Relaxed structures: Ti4C3Ge

The amount of Hf in Ti4C3Ge was varied, by putting it in place of one Ti atom (6-fold site) in cells of 64 and 16 atoms. In each cell the atoms and the lattice relaxed.

Ti4C3Ge (P63/mmc), relaxed in LDA (GPAW):
{"group": "P6_3/mmc", "cell": {"a": 3.041, "c": 22.415}, "sites": [["C", "2a", 0, 0, 0], ["C", "4f", "1/3", "2/3", 0.611], ["Ge", "2c", "1/3", "2/3", 0.25], ["Ti", "4e", 0, 0, 0.1586], ["Ti", "4f", "1/3", "2/3", 0.0529]]}

Ti4C3Ge (P63/mmc), relaxed in HISS (our DFT code):
{"group": "P6_3/mmc", "cell": {"a": 3.059, "c": 22.582}, "sites": [["C", "2a", 0, 0, 0], ["C", "4f", "1/3", "2/3", 0.6114], ["Ge", "2c", "1/3", "2/3", 0.25], ["Ti", "4e", 0, 0, 0.158], ["Ti", "4f", "1/3", "2/3", 0.0526]]}

Hf substituting for Ti (6-fold site) in Ti4C3Ge (P63/mmc), 3.12% Hf, relaxed in r2SCAN (our DFT code):
{"group": "P3m1", "cell": {"a": 6.193, "c": 22.788}, "sites": [["C", "1a", 0, 0, 0.6112], ["C", "1a", 0, 0, 0.8877], ["C", "1b", "1/3", "2/3", 0.5002], ["C", "1b", "1/3", "2/3", 0.9995], ["C", "1c", "2/3", "1/3", 0.1118], ["C", "1c", "2/3", "1/3", 0.3892], ["C", "3d", 0, 0.5, 0.6113], ["C", "3d", 0.0007, 0.5003, 0.8874], ["C", "3d", 0.1667, 0.3335, 0.3892], ["C", "3d", 0.169, 0.338, 0.1132], ["C", "3d", 0.3333, 0.1667, 0.5002], ["C", "3d", 0.3403, 0.1701, 0.9982], ["Ge", "1a", 0, 0, 0.2508], ["Ge", "1c", "2/3", "1/3", 0.7494], ["Ge", "3d", 0.1665, 0.333, 0.7494], ["Ge", "3d", 0.5006, 0.0012, 0.2512], ["Hf", "1a", 0, 0, 0.0532], ["Ti", "1a", 0, 0, 0.4476], ["Ti", "1b", "1/3", "2/3", 0.1601], ["Ti", "1b", "1/3", "2/3", 0.3423], ["Ti", "1b", "1/3", "2/3", 0.6581], ["Ti", "1b", "1/3", "2/3", 0.8404], ["Ti", "1c", "2/3", "1/3", 0.5528], ["Ti", "1c", "2/3", "1/3", 0.9459], ["Ti", "3d", 0.1667, 0.3333, 0.5528], ["Ti", "3d", 0.1676, 0.3353, 0.9458], ["Ti", "3d", 0.3332, 0.1666, 0.8406], ["Ti", "3d", 0.3333, 0.1666, 0.3424], ["Ti", "3d", 0.3334, 0.1667, 0.658], ["Ti", "3d", 0.336, 0.168, 0.1598], ["Ti", "3d", 0.5, 0, 0.4477], ["Ti", "3d", 0.5002, 0.0004, 0.0526]]}

Hf substituting for Ti (6-fold site) in Ti4C3Ge (P63/mmc), 3.12% Hf, relaxed in PBEsol (our DFT code):
{"group": "P3m1", "cell": {"a": 6.143, "c": 22.648}, "sites": [["C", "1a", 0, 0, 0.6107], ["C", "1a", 0, 0, 0.8882], ["C", "1b", "1/3", "2/3", 0.5002], ["C", "1b", "1/3", "2/3", 0.9995], ["C", "1c", "2/3", "1/3", 0.1112], ["C", "1c", "2/3", "1/3", 0.3898], ["C", "3d", 0, 0.5, 0.6107], ["C", "3d", 0.0006, 0.5003, 0.8879], ["C", "3d", 0.1667, 0.3335, 0.3898], ["C", "3d", 0.1692, 0.3385, 0.1128], ["C", "3d", 0.3333, 0.1667, 0.5002], ["C", "3d", 0.3406, 0.1703, 0.9981], ["Ge", "1a", 0, 0, 0.2509], ["Ge", "1c", "2/3", "1/3", 0.7494], ["Ge", "3d", 0.1665, 0.3331, 0.7493], ["Ge", "3d", 0.5006, 0.0012, 0.2512], ["Hf", "1a", 0, 0, 0.0531], ["Ti", "1a", 0, 0, 0.4477], ["Ti", "1b", "1/3", "2/3", 0.1601], ["Ti", "1b", "1/3", "2/3", 0.3426], ["Ti", "1b", "1/3", "2/3", 0.6578], ["Ti", "1b", "1/3", "2/3", 0.8406], ["Ti", "1c", "2/3", "1/3", 0.5527], ["Ti", "1c", "2/3", "1/3", 0.9457], ["Ti", "3d", 0.1667, 0.3333, 0.5528], ["Ti", "3d", 0.1676, 0.3352, 0.9459], ["Ti", "3d", 0.3331, 0.1665, 0.8408], ["Ti", "3d", 0.3333, 0.1666, 0.3427], ["Ti", "3d", 0.3334, 0.1667, 0.6578], ["Ti", "3d", 0.3359, 0.168, 0.1596], ["Ti", "3d", 0.5, 0, 0.4477], ["Ti", "3d", 0.5002, 0.0003, 0.0526]]}

Hf substituting for Ti (6-fold site) in Ti4C3Ge (P63/mmc), 3.12% Hf, relaxed in r2SCAN+SOC (our DFT code):
{"group": "P3m1", "cell": {"a": 6.193, "c": 22.787}, "sites": [["C", "1a", 0, 0, 0.6113], ["C", "1a", 0, 0, 0.8877], ["C", "1b", "1/3", "2/3", 0.5002], ["C", "1b", "1/3", "2/3", 0.9995], ["C", "1c", "2/3", "1/3", 0.1118], ["C", "1c", "2/3", "1/3", 0.3892], ["C", "3d", 0, 0.5, 0.6113], ["C", "3d", 0.0007, 0.5003, 0.8874], ["C", "3d", 0.1667, 0.3335, 0.3892], ["C", "3d", 0.1689, 0.3379, 0.1132], ["C", "3d", 0.3333, 0.1667, 0.5002], ["C", "3d", 0.3402, 0.1701, 0.9982], ["Ge", "1a", 0, 0, 0.2508], ["Ge", "1c", "2/3", "1/3", 0.7494], ["Ge", "3d", 0.1665, 0.3329, 0.7494], ["Ge", "3d", 0.5006, 0.0011, 0.2511], ["Hf", "1a", 0, 0, 0.0532], ["Ti", "1a", 0, 0, 0.4476], ["Ti", "1b", "1/3", "2/3", 0.1601], ["Ti", "1b", "1/3", "2/3", 0.3423], ["Ti", "1b", "1/3", "2/3", 0.6581], ["Ti", "1b", "1/3", "2/3", 0.8404], ["Ti", "1c", "2/3", "1/3", 0.5528], ["Ti", "1c", "2/3", "1/3", 0.9459], ["Ti", "3d", 0.1667, 0.3333, 0.5528], ["Ti", "3d", 0.1676, 0.3353, 0.9459], ["Ti", "3d", 0.3332, 0.1666, 0.8407], ["Ti", "3d", 0.3333, 0.1666, 0.3424], ["Ti", "3d", 0.3334, 0.1667, 0.658], ["Ti", "3d", 0.336, 0.168, 0.1598], ["Ti", "3d", 0.5, 0, 0.4476], ["Ti", "3d", 0.5002, 0.0004, 0.0526]]}

Hf substituting for Ti (6-fold site) in Ti4C3Ge (P63/mmc), 12.5% Hf, relaxed in r2SCAN (our DFT code):
16
Lattice="3.1212 0 0 -1.5606 2.7031 0 0 0 22.8946" pbc="T T T"
Hf 0 1.802 1.214
C 1.561 0.901 2.675
Ti 0 0 3.747
Ge 0 1.802 5.811
Ti 0 0 7.886
C 1.561 0.901 8.942
Ti 0 1.802 10.273
C 0 0 11.465
Ti 1.561 0.901 12.657
C 0 1.802 13.989
Ti 0 0 15.045
Ge 1.561 0.901 17.119
Ti 0 0 19.189
C 0 1.802 20.247
Ti 1.561 0.901 21.58
C 0 0 22.765

Hf substituting for Ti (6-fold site) in Ti4C3Ge (P63/mmc), 12.5% Hf, relaxed in PBEsol (our DFT code):
16
Lattice="3.0962 0 0 -1.5481 2.6814 0 0 0 22.7537" pbc="T T T"
Hf 0 1.788 1.205
C 1.548 0.894 2.655
Ti 0 0 3.724
Ge 0 1.788 5.779
Ti 0 0 7.846
C 1.548 0.894 8.902
Ti 0 1.788 10.213
C 0 0 11.396
Ti 1.548 0.894 12.579
C 0 1.788 13.89
Ti 0 0 14.946
Ge 1.548 0.894 17.012
Ti 0 0 19.072
C 0 1.788 20.13
Ti 1.548 0.894 21.442
C 0 0 22.618

Hf substituting for Ti (6-fold site) in Ti4C3Ge (P63/mmc), 12.5% Hf, relaxed in LDA (GPAW):
16
Lattice="3.0743 0 0 -1.5371 2.6624 0 0 0 22.5694" pbc="T T T"
Hf 0 1.775 1.198
C 1.537 0.887 2.641
Ti 0 0 3.704
Ge 0 1.775 5.735
Ti 0 0 7.775
C 1.537 0.887 8.827
Ti 0 1.775 10.127
C 0 0 11.304
Ti 1.537 0.887 12.481
C 0 1.775 13.781
Ti 0 0 14.833
Ge 1.537 0.887 16.872
Ti 0 0 18.907
C 0 1.775 19.96
Ti 1.537 0.887 21.263
C 0 0 22.431

Hf substituting for Ti (6-fold site) in Ti4C3Ge (P63/mmc), 12.5% Hf, relaxed in r2SCAN+SOC (our DFT code):
16
Lattice="3.1208 0 0 -1.5604 2.7027 0 0 0 22.8917" pbc="T T T"
Hf 0 1.802 1.213
C 1.56 0.901 2.672
Ti 0 0 3.745
Ge 0 1.802 5.809
Ti 0 0 7.884
C 1.56 0.901 8.94
Ti 0 1.802 10.272
C 0 0 11.464
Ti 1.56 0.901 12.656
C 0 1.802 13.987
Ti 0 0 15.043
Ge 1.56 0.901 17.118
Ti 0 0 19.188
C 0 1.802 20.245
Ti 1.56 0.901 21.578
C 0 0 22.764

Hf substituting for Ti (6-fold site) in Ti4C3Ge (P63/mmc), 12.5% Hf, relaxed in HISS (our DFT code):
16
Lattice="3.0936 0 0 -1.5468 2.6792 0 0 0 22.7568" pbc="T T T"
Hf 0 1.786 1.203
C 1.547 0.893 2.674
Ti 0 0 3.724
Ge 0 1.786 5.784
Ti 0 0 7.851
C 1.547 0.893 8.893
Ti 0 1.786 10.219
C 0 0 11.398
Ti 1.547 0.893 12.578
C 0 1.786 13.903
Ti 0 0 14.946
Ge 1.547 0.893 17.011
Ti 0 0 19.075
C 0 1.786 20.114
Ti 1.547 0.893 21.45
C 0 0 22.61

Hf substituting for Ti (6-fold site) in Ti4C3Ge (P63/mmc), 12.5% Hf, relaxed in HSE06 (our DFT code):
16
Lattice="3.1047 0 0 -1.5523 2.6887 0 0 0 22.8404" pbc="T T T"
Hf 0 1.792 1.206
C 1.552 0.896 2.677
Ti 0 0 3.734
Ge 0 1.792 5.805
Ti 0 0 7.883
C 1.552 0.896 8.93
Ti 0 1.792 10.257
C 0 0 11.44
Ti 1.552 0.896 12.623
C 0 1.792 13.949
Ti 0 0 14.997
Ge 1.552 0.896 17.074
Ti 0 0 19.149
C 0 1.792 20.195
Ti 1.552 0.896 21.529
C 0 0 22.696
